Relaxed point defects in Ca3Si2Te6 (P-31c)

Each is one defect in a periodic cell, named by the atoms that it adds and removes. Nearby atoms may have rearranged, and its site needn't be the most stable one. Unless it was free, the lattice is the bulk crystal's, which may come from another functional.

One interstitial Si atom (Ca18Si13Te36, charge -4), loosely relaxed in r2SCAN:
67
Lattice="11.1666 6.447 0 0 12.8941 0 0 0 15.7724" pbc="T T T"
Ca 0.044 8.629 0.044
Ca 7.623 8.56 0.126
Si 3.779 6.407 1.1
Si 7.46 12.904 1.095
Te 2.867 12.837 1.707
Te 2.622 8.499 1.825
Te 9.864 12.909 1.827
Te 2.529 4.395 1.932
Te 6.163 6.397 1.905
Te 6.328 10.798 1.866
Te 6.28 14.986 1.872
Te 9.821 17.063 1.91
Te 10.089 8.696 2.007
Si 0.259 12.796 2.217
Ca 3.75 10.741 3.83
Ca 11.014 10.889 3.929
Ca 7.502 17.17 3.906
Si 1.36 12.376 4.775
Te 1.164 9.863 5.362
Te 4.715 12.919 5.836
Te 4.936 4.376 5.932
Te 4.949 8.494 5.915
Te 8.548 15.005 5.948
Te 8.696 6.449 5.963
Te 8.562 10.945 6.032
Te 0.916 2.584 6.146
Te 1.305 6.339 6.056
Si 0.037 0.199 6.487
Si 3.731 6.443 6.705
Si 7.197 12.983 6.687
Ca 3.368 10.76 7.62
Ca 3.542 2.2 7.751
Ca 7.427 8.641 7.814
Ca 11.047 15.036 7.791
Ca 7.418 4.324 7.952
Ca 10.968 10.951 8.188
Si 11.143 6.537 8.883
Si 3.699 6.49 9.069
Si 7.247 12.945 9.051
Te 2.449 8.577 9.746
Te 2.363 12.919 9.737
Te 9.997 17.303 9.733
Te 6.1 6.497 9.842
Te 6.086 10.82 9.757
Te 6.04 15.04 9.792
Te 2.487 4.438 9.885
Te 9.886 8.572 9.877
Te 9.629 13.085 9.948
Ca 3.579 2.129 11.829
Ca 0.047 8.747 11.849
Ca 7.486 8.545 11.86
Te 4.987 4.34 13.698
Te 5.098 12.924 13.71
Te 1.367 6.478 13.764
Te 5.05 8.464 13.833
Te 8.685 10.79 13.77
Te 8.695 14.967 13.777
Te 1.255 1.997 13.93
Te 8.895 6.502 13.948
Te 1.17 10.831 13.897
Si 3.781 6.397 14.512
Si 7.48 12.884 14.5
Si 0.079 12.864 15.2
Ca 3.8 10.707 15.563
Ca 7.502 17.207 15.65
Ca 0.066 4.271 15.674
Ca 3.785 2.203 15.761

One interstitial Si atom (Ca18Si13Te36, charge +1, atomic moments summing to 0.4 μB), loosely relaxed in r2SCAN:
67
Lattice="11.1666 6.447 0 0 12.8941 0 0 0 15.7724" pbc="T T T"
Ca 7.462 8.573 0.051
Ca 3.717 14.993 0.058
Ca 11.159 15.016 0.086
Si 3.743 6.431 1.204
Si 11.137 6.437 1.174
Si 7.467 12.751 1.181
Te 9.939 17.25 1.94
Te 2.593 4.322 2.01
Te 6.14 6.433 1.954
Te 2.501 8.48 1.973
Te 9.965 8.52 1.964
Te 6.216 10.741 1.976
Te 9.845 12.845 1.971
Te 2.375 12.858 1.965
Te 6.313 14.915 1.989
Ca 0.009 4.28 3.945
Ca 7.471 4.33 3.942
Ca 3.652 10.691 3.922
Si 4.409 15.026 4.031
Te 4.893 4.401 5.833
Te 5.086 12.977 5.791
Te 1.187 2.078 5.935
Te 1.273 6.472 5.917
Te 8.757 6.469 5.904
Te 4.877 8.577 5.943
Te 1.197 10.823 5.939
Te 8.631 10.843 5.883
Te 8.694 15.028 5.908
Si 11.147 6.441 6.698
Si 3.651 6.513 6.722
Si 7.523 12.955 6.658
Ca 3.699 2.202 7.837
Ca 7.435 8.618 7.786
Ca 7.448 4.326 7.929
Ca 0.009 8.615 7.85
Ca 11.145 10.769 7.945
Ca 3.652 10.729 7.985
Si 7.427 12.936 9.028
Si 3.682 6.499 9.084
Si 11.146 6.476 9.061
Te 2.516 4.394 9.828
Te 6.097 6.479 9.796
Te 9.933 8.545 9.815
Te 6.24 10.85 9.767
Te 2.388 12.944 9.811
Te 9.814 12.919 9.819
Te 6.218 15.001 9.799
Te 9.961 17.288 9.828
Te 2.48 8.555 9.909
Ca 3.714 2.153 11.83
Ca 7.406 8.6 11.803
Ca 11.111 15.043 11.848
Te 1.214 2.045 13.833
Te 4.901 4.327 13.848
Te 1.312 6.441 13.845
Te 8.766 6.462 13.787
Te 4.927 8.476 13.848
Te 1.171 10.782 13.826
Te 8.644 10.784 13.801
Te 5.034 12.868 13.831
Te 8.625 14.937 13.881
Si 3.707 6.411 14.609
Si 7.43 12.84 14.589
Si 11.154 19.317 14.581
Ca 0.006 4.263 15.709
Ca 7.452 4.348 15.675
Ca 3.7 10.698 15.703

One interstitial Si atom (Ca18Si13Te36, charge +3, atomic moments summing to 0.5 μB), relaxed in r2SCAN:
67
Lattice="11.1666 6.447 0 0 12.8941 0 0 0 15.7724" pbc="T T T"
Ca 7.502 8.532 0.023
Ca 3.724 15.039 0.036
Si 3.757 6.359 1.129
Si 7.673 12.885 1.124
Si 11.036 6.463 1.164
Te 2.528 8.431 1.841
Te 6.15 6.421 1.902
Te 9.91 17.251 1.918
Te 2.588 4.304 1.984
Te 9.969 8.565 1.992
Te 9.986 12.919 1.98
Te 6.368 14.945 2.045
Te 2.437 12.773 2.075
Te 6.292 10.991 2.194
Si 4.938 13.075 3.149
Ca 0.089 4.307 3.999
Ca 7.485 4.482 4.031
Ca 3.298 10.325 4.078
Te 5.064 12.902 5.764
Te 1.19 2.069 5.921
Te 4.934 4.402 5.917
Te 1.314 6.49 5.942
Te 8.66 10.804 5.881
Te 8.651 15.021 5.883
Te 8.731 6.548 5.964
Te 4.913 8.526 5.986
Te 1.049 10.819 6.045
Si 7.557 12.908 6.634
Si 3.702 6.441 6.739
Si 11.103 6.508 6.76
Ca 3.668 2.24 7.799
Ca 7.436 8.643 7.874
Ca 11.106 15.015 7.891
Ca 7.437 4.357 7.974
Ca 3.582 10.653 8.012
Ca 11.161 10.762 7.965
Si 7.375 12.919 9.016
Si 3.716 6.443 9.105
Si 11.125 6.497 9.117
Te 6.159 10.868 9.78
Te 2.394 12.936 9.771
Te 9.75 12.882 9.834
Te 6.186 14.991 9.754
Te 2.511 4.371 9.853
Te 6.108 6.477 9.873
Te 2.473 8.487 9.885
Te 9.955 8.583 9.887
Te 9.951 17.298 9.875
Ca 7.394 8.668 11.778
Ca 3.723 15.011 11.779
Ca 11.143 15.048 11.809
Te 8.847 6.518 13.726
Te 1.263 2.063 13.847
Te 4.922 4.312 13.786
Te 1.333 6.439 13.782
Te 1.237 10.816 13.806
Te 8.623 14.977 13.83
Te 4.974 8.479 13.866
Te 8.657 10.791 13.87
Te 5.054 12.876 13.891
Si 3.725 6.393 14.544
Si 7.463 12.879 14.543
Si 0.052 12.889 14.558
Ca 7.487 4.452 15.544
Ca 0.074 4.294 15.704
Ca 3.732 10.678 15.697
Ca 0.022 8.606 15.761

One interstitial Si atom (Ca18Si13Te36, charge -1, atomic moments summing to 0.4 μB), loosely relaxed in r2SCAN:
67
Lattice="11.1666 6.447 0 0 12.8941 0 0 0 15.7724" pbc="T T T"
Ca 0.026 8.609 0.098
Ca 3.969 15.086 0.255
Si 7.586 12.865 1.016
Si 3.756 6.562 1.135
Si 0.006 12.883 1.155
Si 6.917 15.031 1.473
Te 6.297 10.867 1.849
Te 9.973 12.761 1.849
Te 2.515 4.511 1.859
Te 6.166 6.477 1.855
Te 10.031 8.568 1.875
Te 9.87 17.302 1.86
Te 2.599 8.639 1.955
Te 2.387 12.917 1.952
Te 5.236 14.699 3.206
Ca 7.28 17.056 3.776
Ca 0.078 4.273 3.889
Ca 3.861 10.92 3.916
Te 1.213 2.072 5.931
Te 1.324 6.424 5.932
Te 8.797 6.362 5.86
Te 1.303 10.828 5.934
Te 8.729 10.817 5.91
Te 8.63 14.971 5.917
Te 4.917 4.429 5.962
Te 4.868 8.566 5.968
Te 5.09 12.71 6.228
Si 3.709 6.475 6.737
Si 0.017 12.867 6.662
Si 7.536 12.867 6.745
Ca 7.477 8.566 7.726
Ca 0.021 8.601 7.777
Ca 3.751 15.038 7.812
Ca 7.451 17.185 7.907
Ca 0.037 4.289 7.952
Ca 3.708 10.677 8.088
Si 0.013 12.893 9.026
Si 3.724 6.447 9.09
Si 7.528 12.884 9.097
Te 2.579 4.334 9.836
Te 6.139 6.458 9.801
Te 9.952 8.505 9.776
Te 6.34 10.784 9.817
Te 2.392 12.932 9.85
Te 9.922 12.916 9.848
Te 6.281 14.951 9.82
Te 9.991 17.254 9.785
Te 2.491 8.484 9.893
Ca 0.001 8.643 11.825
Ca 7.456 8.578 11.766
Ca 3.805 15.029 11.841
Te 8.774 10.751 13.619
Te 8.887 6.55 13.709
Te 4.897 4.407 13.805
Te 1.349 6.537 13.789
Te 4.981 8.572 13.78
Te 1.228 10.796 13.807
Te 5.139 12.948 13.835
Te 8.731 14.947 13.774
Te 1.432 2.022 13.908
Si 3.741 6.518 14.547
Si 7.585 12.799 14.457
Si 0.085 12.9 14.57
Ca 7.518 4.437 15.515
Ca 0.092 4.279 15.589
Ca 3.757 10.811 15.675
Ca 7.522 8.653 15.765

One interstitial Si atom (Ca18Si13Te36, charge -3, atomic moments summing to 0.4 μB), loosely relaxed in r2SCAN:
67
Lattice="11.1666 6.447 0 0 12.8941 0 0 0 15.7724" pbc="T T T"
Ca 7.618 8.547 0.148
Ca 0.062 8.622 0.066
Si 3.778 6.405 1.106
Si 7.458 12.896 1.105
Te 2.824 12.819 1.681
Te 2.631 8.495 1.846
Te 9.864 12.895 1.836
Te 2.53 4.389 1.937
Te 6.161 6.384 1.913
Te 6.32 10.796 1.882
Te 6.294 14.988 1.874
Te 9.851 17.117 1.943
Te 10.115 8.627 2.075
Si 0.261 12.786 2.227
Ca 3.74 10.772 3.847
Ca 11.06 10.914 3.938
Ca 7.475 17.166 3.916
Si 1.278 12.413 4.667
Te 1.153 9.921 5.351
Te 4.829 12.944 5.848
Te 4.918 4.393 5.922
Te 8.629 6.465 5.934
Te 4.946 8.503 5.903
Te 8.57 10.942 6.019
Te 8.528 14.989 5.955
Te 0.903 2.588 6.146
Te 1.302 6.367 6.056
Si 11.126 6.672 6.415
Si 3.725 6.46 6.707
Si 7.235 12.96 6.716
Ca 3.549 2.224 7.734
Ca 3.453 10.743 7.654
Ca 7.409 8.647 7.815
Ca 11.05 15.046 7.779
Ca 7.391 4.326 7.951
Ca 10.97 10.959 8.189
Si 11.134 6.511 8.815
Si 3.7 6.496 9.071
Si 7.237 12.949 9.078
Te 2.443 8.579 9.746
Te 2.346 12.919 9.677
Te 9.991 17.306 9.703
Te 6.096 6.503 9.846
Te 9.901 8.53 9.822
Te 6.096 10.818 9.783
Te 6.023 15.039 9.796
Te 2.488 4.441 9.879
Te 9.62 13.094 9.94
Ca 3.566 2.121 11.827
Ca 7.518 8.529 11.868
Ca 0.043 8.752 11.854
Te 4.99 4.337 13.691
Te 5.098 12.92 13.719
Te 1.367 6.477 13.773
Te 5.066 8.439 13.83
Te 8.68 10.781 13.8
Te 8.714 14.956 13.805
Te 1.26 1.99 13.947
Te 1.168 10.824 13.912
Te 8.906 6.506 13.96
Si 3.78 6.386 14.516
Si 7.477 12.881 14.513
Si 0.085 12.859 15.193
Ca 3.809 10.676 15.551
Ca 7.504 17.215 15.643
Ca 0.069 4.259 15.681
Ca 3.798 2.212 15.759

One interstitial Te atom (Ca18Si12Te37, charge +2), loosely relaxed in r2SCAN:
67
Lattice="11.1666 6.447 0 0 12.8941 0 0 0 15.7724" pbc="T T T"
Ca 11.156 14.981 0.087
Si 7.525 12.535 1.067
Si 11.123 19.291 1.133
Si 3.796 6.42 1.164
Te 6.472 14.82 1.613
Te 6.188 6.414 1.906
Te 9.992 8.499 1.927
Te 2.363 12.776 1.884
Te 9.865 12.752 1.929
Te 9.909 17.232 1.916
Te 2.705 4.275 2.01
Te 2.503 8.414 1.975
Te 6.201 10.648 1.974
Ca 0.022 4.238 3.948
Ca 7.403 4.329 3.936
Ca 3.578 10.673 3.913
Te 4.725 15.235 3.879
Te 5.147 13.027 5.766
Te 1.209 6.523 5.919
Te 8.737 6.487 5.892
Te 8.63 10.883 5.879
Te 8.692 15.109 5.916
Te 1.171 2.108 5.958
Te 4.826 8.647 5.986
Te 1.189 10.861 5.973
Te 4.882 4.637 6.083
Si 11.115 6.476 6.707
Si 7.579 13.011 6.662
Si 3.537 6.646 6.814
Ca 3.674 2.27 7.849
Ca 7.424 8.651 7.774
Ca 11.145 15.108 7.891
Ca 7.469 4.392 7.99
Ca 11.127 10.804 7.964
Ca 3.584 10.729 8.065
Si 7.411 12.977 9.027
Si 11.113 6.515 9.07
Si 3.619 6.55 9.164
Te 6.22 10.891 9.735
Te 6.051 6.534 9.799
Te 9.906 8.585 9.815
Te 9.786 12.943 9.831
Te 2.365 12.996 9.791
Te 6.203 15.035 9.791
Te 2.482 4.426 9.869
Te 9.954 17.329 9.875
Te 2.43 8.597 9.997
Ca 7.372 8.617 11.755
Ca 3.729 15.024 11.812
Ca 11.049 15.036 11.875
Te 8.794 6.465 13.688
Te 8.716 10.717 13.701
Te 1.226 2 13.789
Te 4.9 4.284 13.821
Te 1.31 6.409 13.84
Te 4.934 8.428 13.82
Te 1.16 10.735 13.811
Te 5.045 12.75 13.753
Te 8.601 14.867 13.902
Si 7.44 12.717 14.49
Si 11.156 19.281 14.542
Si 3.71 6.367 14.572
Ca 7.497 4.408 15.561
Ca 0.031 4.199 15.655
Ca 3.69 10.618 15.671
Ca 3.715 14.893 15.736
Ca 7.498 8.545 15.759

One interstitial Te atom (Ca18Si12Te37, charge +4), relaxed in r2SCAN:
67
Lattice="11.1666 6.447 0 0 12.8941 0 0 0 15.7724" pbc="T T T"
Ca 0.003 8.603 0.027
Ca 7.45 8.593 0.015
Si 3.821 6.47 1.189
Si 11.098 6.542 1.197
Si 7.415 12.804 1.2
Te 10.039 17.29 1.938
Te 2.522 4.345 1.975
Te 6.183 6.462 1.983
Te 2.495 8.453 1.957
Te 9.914 8.58 2.007
Te 6.236 10.754 1.988
Te 2.422 12.884 2.01
Te 9.789 12.973 1.977
Te 6.23 14.997 2.009
Ca 7.61 4.397 3.924
Ca 3.739 10.544 3.933
Ca 11.019 10.829 3.928
Te 3.721 15.03 3.918
Te 4.933 4.332 5.835
Te 1.256 6.465 5.843
Te 5.02 12.892 5.846
Te 1.222 2.086 5.865
Te 8.825 6.498 5.901
Te 4.952 8.425 5.901
Te 1.23 10.748 5.859
Te 8.547 10.827 5.876
Te 8.69 15.016 5.861
Si 3.615 6.441 6.65
Si 7.508 12.969 6.648
Si 0.045 12.789 6.654
Ca 0.005 8.594 7.82
Ca 7.453 8.586 7.819
Ca 3.729 15.034 7.925
Ca 3.665 10.625 7.976
Ca 11.097 10.845 7.955
Ca 7.564 17.185 7.969
Si 3.718 6.369 9.035
Si 0.073 12.929 9.035
Si 7.39 12.941 9.032
Te 2.471 4.339 9.807
Te 6.116 6.411 9.772
Te 2.506 8.427 9.81
Te 10 8.537 9.767
Te 6.233 10.837 9.759
Te 2.453 12.857 9.823
Te 9.78 12.952 9.802
Te 6.246 15.023 9.825
Te 10.056 17.298 9.8
Ca 3.711 2.147 11.816
Ca 7.443 8.595 11.776
Ca 11.161 15.05 11.839
Te 1.194 2.137 13.818
Te 4.956 4.343 13.8
Te 1.315 6.426 13.849
Te 8.841 6.502 13.802
Te 4.931 8.434 13.811
Te 8.565 10.846 13.806
Te 5.003 12.865 13.808
Te 1.233 10.842 13.852
Te 8.609 14.983 13.864
Si 0.059 0.04 14.587
Si 3.714 6.376 14.578
Si 7.382 12.918 14.59
Ca 7.493 4.416 15.64
Ca 3.789 10.642 15.656
Ca 11.042 10.759 15.66
Ca 3.727 15.036 15.695

One interstitial Te atom (Ca18Si12Te37, charge -2), loosely relaxed in r2SCAN:
67
Lattice="11.1666 6.447 0 0 12.8941 0 0 0 15.7724" pbc="T T T"
Ca 11.142 15.009 0.133
Si 3.731 6.454 1.121
Si 7.456 12.848 1.132
Te 2.672 12.785 1.269
Si 0.038 0.049 1.445
Te 9.865 8.691 1.714
Te 2.514 4.374 1.853
Te 6.123 6.4 1.888
Te 2.591 8.562 1.867
Te 6.149 10.83 1.884
Te 6.277 14.964 1.877
Te 9.862 17.238 1.895
Te 9.832 12.785 1.964
Ca 3.357 11.143 3.856
Ca 7.414 17.163 3.943
Ca 0.179 3.802 4.039
Te 0.903 13.401 3.954
Te 4.829 8.562 5.919
Te 4.937 4.403 6.01
Te 1.288 6.364 5.994
Te 8.686 6.354 5.979
Te 8.716 10.855 6.032
Te 5.029 12.893 6.022
Te 8.593 14.974 6.007
Te 1.251 10.588 6.155
Si 0.05 12.875 6.422
Te 1.215 2.38 6.625
Si 3.687 6.479 6.751
Si 7.434 12.883 6.767
Ca 7.412 8.581 7.751
Ca 11.128 14.945 7.913
Ca 7.435 4.292 8.011
Ca 3.726 10.717 8.006
Ca 3.841 15.08 7.975
Ca 11.074 10.898 8.233
Si 11.163 19.319 8.858
Si 3.717 6.478 9.125
Si 7.407 12.906 9.143
Te 6.129 6.489 9.832
Te 9.908 8.441 9.767
Te 2.36 12.889 9.816
Te 9.991 17.259 9.794
Te 2.498 8.529 9.91
Te 6.268 10.781 9.859
Te 2.556 4.422 9.965
Te 9.758 12.965 10.043
Te 6.252 14.986 9.975
Ca 3.614 2.095 11.825
Ca 7.549 8.531 11.792
Ca 11.154 15.167 11.857
Te 4.969 8.415 13.643
Te 4.95 4.378 13.674
Te 8.627 10.797 13.743
Te 5.089 12.91 13.695
Te 1.174 2.038 13.835
Te 1.316 6.503 13.785
Te 8.77 6.459 13.845
Te 8.683 14.95 13.834
Te 1.09 10.797 13.882
Si 3.723 6.412 14.517
Si 7.45 12.873 14.532
Si 11.132 6.443 14.783
Ca 3.797 10.592 15.427
Ca 11.158 10.782 15.622
Ca 7.439 17.186 15.648
Ca 3.814 2.251 15.676
Ca 7.371 8.607 15.762

One interstitial Te atom (Ca18Si12Te37, charge -4), loosely relaxed in r2SCAN:
67
Lattice="11.1666 6.447 0 0 12.8941 0 0 0 15.7724" pbc="T T T"
Ca 11.131 15.032 0.104
Si 3.729 6.447 1.107
Si 7.453 12.855 1.11
Te 2.717 12.815 1.241
Si 0.043 0.077 1.412
Te 9.841 8.745 1.694
Te 2.526 4.352 1.839
Te 9.833 17.227 1.844
Te 6.127 6.419 1.87
Te 2.567 8.552 1.863
Te 6.156 10.835 1.888
Te 9.832 12.809 1.939
Te 6.263 14.974 1.869
Ca 3.283 11.176 3.844
Ca 7.463 17.188 3.937
Ca 0.184 3.733 4.046
Te 0.834 13.311 3.958
Te 4.858 8.541 5.942
Te 4.941 4.391 6.02
Te 8.679 6.327 6.017
Te 1.285 6.372 6.022
Te 8.705 10.845 6.046
Te 4.997 12.916 6.022
Te 8.602 14.971 6.016
Te 1.265 10.479 6.159
Si 0.088 12.837 6.445
Te 1.217 2.444 6.643
Si 3.688 6.47 6.775
Si 7.412 12.884 6.764
Ca 7.438 8.558 7.776
Ca 3.803 2.214 7.998
Ca 3.706 10.71 7.991
Ca 11.123 14.949 7.956
Ca 7.449 17.184 8.013
Ca 11.075 10.915 8.245
Si 0.008 12.87 8.898
Si 7.394 12.903 9.145
Si 3.718 6.478 9.156
Te 9.92 8.464 9.822
Te 6.248 10.77 9.85
Te 6.143 6.473 9.852
Te 2.506 8.546 9.943
Te 2.384 12.873 9.868
Te 9.976 17.259 9.864
Te 2.534 4.438 10.022
Te 6.247 14.999 9.96
Te 9.747 12.959 10.06
Ca 7.524 8.536 11.79
Ca 3.65 14.989 11.827
Ca 11.153 15.147 11.874
Te 4.971 4.371 13.672
Te 4.977 8.456 13.654
Te 8.663 10.794 13.704
Te 5.09 12.869 13.667
Te 1.173 2.063 13.759
Te 1.301 6.498 13.79
Te 8.769 6.457 13.81
Te 1.122 10.806 13.839
Te 8.674 14.969 13.807
Si 3.727 6.421 14.494
Si 7.455 12.866 14.502
Si 11.145 6.462 14.74
Ca 3.797 10.593 15.461
Ca 3.824 2.239 15.632
Ca 7.44 4.296 15.643
Ca 11.161 10.775 15.62
Ca 7.388 8.631 15.734

One interstitial Te atom (Ca18Si12Te37, charge +3, atomic moments summing to 0.6 μB), loosely relaxed in r2SCAN:
67
Lattice="11.1666 6.447 0 0 12.8941 0 0 0 15.7724" pbc="T T T"
Ca 7.46 8.561 0.018
Ca 11.153 15.006 0.04
Si 11.072 6.435 1.123
Si 3.784 6.406 1.192
Si 7.433 12.688 1.176
Te 2.336 12.734 1.85
Te 9.932 17.232 1.908
Te 2.582 4.262 2
Te 6.161 6.428 1.954
Te 2.479 8.403 1.959
Te 9.949 8.515 1.966
Te 6.184 10.702 1.983
Te 9.801 12.871 1.961
Te 6.321 14.939 1.972
Ca 3.632 10.598 3.903
Ca 11.105 10.759 3.936
Te 4.076 14.944 3.868
Ca 7.544 4.444 3.966
Te 5.072 12.904 5.845
Te 1.292 2.108 5.86
Te 1.298 6.477 5.875
Te 8.831 6.544 5.905
Te 4.914 8.575 5.944
Te 1.213 10.809 5.902
Te 8.609 10.864 5.879
Te 8.678 15.076 5.881
Te 4.999 4.522 6.005
Si 3.651 6.554 6.735
Si 0.055 12.89 6.66
Si 7.551 12.995 6.655
Ca 0.013 8.618 7.825
Ca 7.453 8.637 7.81
Ca 3.754 2.243 7.891
Ca 11.158 10.819 7.936
Ca 7.544 4.376 8.001
Ca 3.628 10.688 8.009
Si 0.049 0.078 9.034
Si 7.406 12.968 9.033
Si 3.698 6.494 9.103
Te 2.499 4.412 9.835
Te 6.106 6.5 9.818
Te 9.983 8.578 9.786
Te 6.229 10.877 9.755
Te 9.801 12.94 9.784
Te 2.443 12.955 9.793
Te 6.258 15.046 9.832
Te 10.056 17.329 9.809
Te 2.474 8.534 9.901
Ca 3.708 2.157 11.807
Ca 7.423 8.637 11.771
Ca 11.101 15.028 11.835
Te 8.773 6.483 13.719
Te 1.182 2.059 13.795
Te 4.909 4.283 13.834
Te 1.303 6.399 13.842
Te 4.933 8.396 13.826
Te 1.166 10.779 13.797
Te 8.599 10.807 13.81
Te 5.004 12.823 13.786
Te 8.59 14.938 13.882
Si 11.148 19.318 14.529
Si 3.697 6.347 14.59
Si 7.377 12.859 14.576
Ca 7.473 4.419 15.6
Ca 3.712 10.603 15.631
Ca 11.102 10.692 15.665
Ca 3.685 14.937 15.728

One interstitial Te atom (Ca18Si12Te37, charge +1, atomic moments summing to 0.6 μB), loosely relaxed in r2SCAN:
67
Lattice="11.1666 6.447 0 0 12.8941 0 0 0 15.7724" pbc="T T T"
Ca 7.459 8.553 0.009
Ca 3.694 14.987 0.027
Ca 11.161 14.994 0.081
Si 7.531 12.585 1.037
Si 3.722 6.448 1.139
Si 11.138 19.314 1.134
Te 6.53 14.903 1.468
Te 2.475 4.388 1.865
Te 6.128 6.37 1.881
Te 9.982 8.513 1.908
Te 2.364 12.826 1.914
Te 9.863 12.753 1.904
Te 9.898 17.26 1.877
Te 2.517 8.495 1.962
Te 6.193 10.713 1.963
Te 4.984 15.241 3.768
Ca 0.013 4.234 3.941
Ca 7.428 4.316 3.949
Ca 3.624 10.734 3.96
Te 1.224 6.485 5.925
Te 8.743 6.465 5.927
Te 8.646 10.844 5.916
Te 1.191 2.089 5.956
Te 4.819 8.604 5.992
Te 1.177 10.84 5.975
Te 5.065 12.839 6.023
Te 8.62 15.026 5.963
Te 4.905 4.562 6.093
Si 11.131 6.467 6.715
Si 7.5 12.919 6.734
Si 3.568 6.579 6.794
Ca 7.409 8.631 7.789
Ca 3.7 2.211 7.863
Ca 11.134 15.075 7.868
Ca 7.46 4.351 7.998
Ca 11.137 10.769 7.964
Ca 3.626 10.741 8.056
Si 3.629 6.522 9.145
Si 11.128 6.497 9.077
Si 7.438 12.929 9.093
Te 6.055 6.499 9.812
Te 9.903 8.557 9.821
Te 6.228 10.85 9.814
Te 2.36 12.968 9.842
Te 6.23 15.004 9.839
Te 2.486 4.404 9.866
Te 9.826 12.913 9.864
Te 9.96 17.309 9.868
Te 2.438 8.577 9.951
Ca 7.369 8.592 11.757
Ca 3.735 15.043 11.815
Ca 11.085 15.048 11.847
Te 8.816 6.507 13.693
Te 8.676 10.717 13.685
Te 1.246 2.021 13.785
Te 4.878 4.334 13.806
Te 1.296 6.449 13.795
Te 4.923 8.483 13.807
Te 1.16 10.756 13.806
Te 5.027 12.818 13.781
Te 8.624 14.882 13.859
Si 7.44 12.744 14.463
Si 0.013 12.862 14.544
Si 3.69 6.424 14.552
Ca 7.502 4.441 15.507
Ca 0.003 4.234 15.613
Ca 3.684 10.681 15.677

One interstitial Te atom (Ca18Si12Te37, charge -1, atomic moments summing to 0.6 μB), loosely relaxed in r2SCAN:
67
Lattice="11.1666 6.447 0 0 12.8941 0 0 0 15.7724" pbc="T T T"
Ca 11.142 15.023 0.153
Si 3.736 6.451 1.131
Si 7.449 12.857 1.152
Te 2.584 12.741 1.335
Si 11.157 6.529 1.35
Te 9.858 8.682 1.774
Te 2.513 4.378 1.882
Te 6.126 6.407 1.904
Te 2.588 8.553 1.888
Te 6.142 10.829 1.887
Te 6.276 14.967 1.906
Te 9.826 12.799 1.983
Te 9.909 17.292 1.959
Ca 3.487 11.025 3.891
Ca 7.413 17.17 3.949
Ca 0.149 3.967 4.025
Te 1.145 13.525 3.994
Te 8.746 6.374 5.923
Te 4.842 8.544 5.903
Te 4.932 4.397 5.98
Te 1.281 6.37 5.986
Te 8.696 10.858 6.004
Te 5.034 12.887 5.995
Te 8.604 14.979 5.992
Te 1.248 10.564 6.103
Si 0.066 12.814 6.476
Te 1.155 2.346 6.571
Si 3.686 6.466 6.732
Si 7.435 12.894 6.758
Ca 7.421 8.574 7.736
Ca 11.12 14.946 7.919
Ca 3.84 15.065 7.933
Ca 7.44 4.301 7.983
Ca 3.726 10.703 7.993
Ca 11.032 10.91 8.208
Si 0.002 12.842 8.896
Si 3.711 6.467 9.103
Si 7.402 12.911 9.131
Te 9.918 8.432 9.749
Te 6.123 6.48 9.813
Te 6.271 10.778 9.836
Te 2.373 12.881 9.808
Te 9.977 17.247 9.808
Te 2.541 4.391 9.901
Te 2.496 8.515 9.901
Te 6.242 14.991 9.948
Te 9.749 12.962 10.044
Ca 3.625 2.099 11.822
Ca 7.533 8.551 11.771
Ca 11.158 15.146 11.867
Te 4.965 8.409 13.646
Te 4.942 4.361 13.706
Te 1.175 2.055 13.839
Te 1.312 6.507 13.81
Te 8.74 6.459 13.816
Te 8.616 10.8 13.76
Te 5.06 12.913 13.756
Te 1.083 10.807 13.887
Te 8.678 14.95 13.858
Si 3.723 6.406 14.529
Si 7.442 12.875 14.555
Si 11.101 6.462 14.713
Ca 3.782 10.561 15.442
Ca 11.149 10.787 15.64
Ca 3.798 2.245 15.724
Ca 7.447 4.299 15.673
Ca 7.37 8.601 15.761

One interstitial Te atom (Ca18Si12Te37, charge -3, atomic moments summing to 0.5 μB), loosely relaxed in r2SCAN:
67
Lattice="11.1666 6.447 0 0 12.8941 0 0 0 15.7724" pbc="T T T"
Ca 11.132 15.028 0.114
Si 3.733 6.453 1.115
Si 7.452 12.857 1.122
Te 2.702 12.809 1.253
Si 0.044 0.069 1.422
Te 9.853 8.725 1.702
Te 2.528 4.363 1.843
Te 6.128 6.414 1.878
Te 2.572 8.555 1.864
Te 6.156 10.834 1.885
Te 9.831 12.804 1.948
Te 6.266 14.975 1.864
Te 9.842 17.235 1.86
Ca 3.307 11.162 3.849
Ca 7.447 17.178 3.938
Ca 0.19 3.755 4.044
Te 0.862 13.335 3.962
Te 4.847 8.542 5.934
Te 4.939 4.393 6.019
Te 8.685 6.331 6.007
Te 1.284 6.366 6.01
Te 8.709 10.851 6.042
Te 5.011 12.906 6.019
Te 8.597 14.97 6.014
Te 1.257 10.518 6.169
Si 0.074 12.849 6.438
Te 1.208 2.42 6.64
Si 3.686 6.468 6.765
Si 7.42 12.882 6.765
Ca 7.429 8.563 7.764
Ca 11.125 14.942 7.939
Ca 3.716 10.71 7.992
Ca 3.812 15.093 7.983
Ca 7.44 17.182 8.012
Ca 11.073 10.909 8.246
Si 0.003 12.865 8.881
Si 3.72 6.477 9.141
Si 7.395 12.905 9.143
Te 9.915 8.446 9.798
Te 2.372 12.877 9.842
Te 9.981 17.255 9.83
Te 6.135 6.475 9.85
Te 2.509 8.536 9.931
Te 6.257 10.775 9.855
Te 2.546 4.434 10.002
Te 6.245 14.992 9.968
Te 9.745 12.963 10.057
Ca 7.536 8.538 11.791
Ca 3.63 14.986 11.824
Ca 11.158 15.16 11.865
Te 4.964 4.382 13.665
Te 4.971 8.439 13.653
Te 8.648 10.802 13.722
Te 5.094 12.884 13.671
Te 1.171 2.056 13.79
Te 1.314 6.504 13.787
Te 8.768 6.463 13.82
Te 8.672 14.958 13.811
Te 1.11 10.808 13.854
Si 3.728 6.417 14.508
Si 7.452 12.871 14.519
Si 11.137 6.457 14.755
Ca 3.795 10.599 15.453
Ca 3.818 2.246 15.645
Ca 7.443 4.3 15.642
Ca 11.162 10.78 15.627
Ca 7.386 8.622 15.751
